Relaxed structures: RuAl(110) on VC(001) (rock salt structure)

The metal film is strained to fit the substrate, and the learned potential PET-MAD placed it. DFT then relaxed the substrate's upper half and the film's two nearest planes, with the rest of the film rigid.

The substrate's slab alone (36 C and 36 V atoms), relaxed in r2SCAN+rVV10:
72
Lattice="-8.7786 0 0 -2.9262 -8.7786 0 0 0 25.7418" pbc="T T F"
C -10.242 -7.316 5.5
C -7.316 -7.316 5.5
C -4.39 -7.316 5.5
C -7.316 -4.39 5.5
C -4.39 -4.39 5.5
C -1.464 -4.39 5.5
C -7.316 -1.464 5.5
C -4.39 -1.464 5.5
C -1.464 -1.464 5.5
V -8.779 -5.853 5.676
V -5.853 -5.853 5.676
V -2.927 -5.853 5.676
V -8.779 -2.926 5.676
V -5.853 -2.926 5.676
V -2.927 -2.926 5.676
V -5.853 0 5.676
V -2.927 0 5.676
V 0 0 5.676
V -10.242 -7.315 7.617
V -7.315 -7.315 7.617
V -4.389 -7.315 7.617
C -8.779 -5.852 7.616
C -5.852 -5.852 7.616
C -2.926 -5.852 7.616
V -7.316 -4.389 7.617
V -4.389 -4.389 7.617
V -1.463 -4.389 7.617
C -8.779 -2.926 7.616
C -5.852 -2.926 7.616
C -2.926 -2.926 7.616
V -7.315 -1.463 7.617
V -4.389 -1.463 7.617
V -1.463 -1.463 7.617
C -5.852 0 7.616
C -2.926 0 7.616
C 0 0 7.616
V -8.778 -5.852 9.633
V -5.852 -5.852 9.633
V -2.926 -5.852 9.633
V -8.778 -2.925 9.633
V -5.852 -2.925 9.633
V -2.926 -2.925 9.633
V -5.852 0.001 9.633
V -2.926 0.001 9.633
V 0.001 0.001 9.633
C -10.241 -7.315 9.716
C -7.315 -7.315 9.716
C -4.389 -7.315 9.716
C -7.315 -4.389 9.716
C -4.389 -4.389 9.716
C -1.463 -4.389 9.716
C -7.315 -1.462 9.716
C -4.389 -1.462 9.716
C -1.463 -1.462 9.716
V -10.241 -7.315 11.628
V -7.315 -7.315 11.628
V -4.389 -7.315 11.628
V -7.315 -4.388 11.628
V -4.389 -4.388 11.628
V -1.462 -4.388 11.628
V -7.315 -1.462 11.628
V -4.389 -1.462 11.628
V -1.462 -1.462 11.628
C -8.778 -5.852 11.796
C -5.852 -5.852 11.796
C -2.926 -5.852 11.796
C -8.778 -2.925 11.796
C -5.852 -2.925 11.796
C -2.926 -2.925 11.796
C -5.852 0.001 11.796
C -2.926 0.001 11.796
C 0.001 0.001 11.796

The strained film alone (24 Al and 24 Ru atoms), relaxed in r2SCAN+rVV10:
48
Lattice="-8.7786 0 0 -2.9262 -8.7786 0 0 0 25.7418" pbc="T T F"
Ru -8.332 -8.221 14.168
Al -5.893 -7.489 14.19
Ru -3.454 -6.758 14.168
Al -9.795 -6.026 14.19
Ru -7.356 -5.295 14.168
Al -4.918 -4.563 14.19
Ru -2.479 -3.832 14.168
Al -8.819 -3.1 14.19
Ru -6.381 -2.368 14.168
Al -3.942 -1.637 14.19
Ru -1.504 -0.905 14.168
Al -7.844 -0.174 14.19
Al -3.942 -8.221 16.237
Ru -10.283 -7.489 16.246
Al -7.844 -6.758 16.237
Ru -5.406 -6.026 16.246
Al -2.967 -5.295 16.237
Ru -9.307 -4.563 16.246
Al -6.869 -3.832 16.237
Ru -4.43 -3.1 16.246
Al -1.992 -2.368 16.237
Ru -8.332 -1.637 16.246
Al -5.893 -0.905 16.237
Ru -3.455 -0.174 16.246
Ru -8.332 -8.221 18.302
Al -5.893 -7.489 18.302
Ru -3.455 -6.758 18.302
Al -9.795 -6.026 18.302
Ru -7.356 -5.295 18.302
Al -4.918 -4.563 18.302
Ru -2.479 -3.832 18.302
Al -8.82 -3.1 18.302
Ru -6.381 -2.368 18.302
Al -3.943 -1.637 18.302
Ru -1.504 -0.905 18.302
Al -7.844 -0.174 18.302
Al -3.943 -8.221 20.407
Ru -10.283 -7.489 20.407
Al -7.844 -6.758 20.407
Ru -5.406 -6.026 20.407
Al -2.967 -5.295 20.407
Ru -9.307 -4.563 20.407
Al -6.869 -3.832 20.407
Ru -4.43 -3.1 20.407
Al -1.992 -2.368 20.407
Ru -8.332 -1.637 20.407
Al -5.893 -0.905 20.407
Ru -3.455 -0.174 20.407
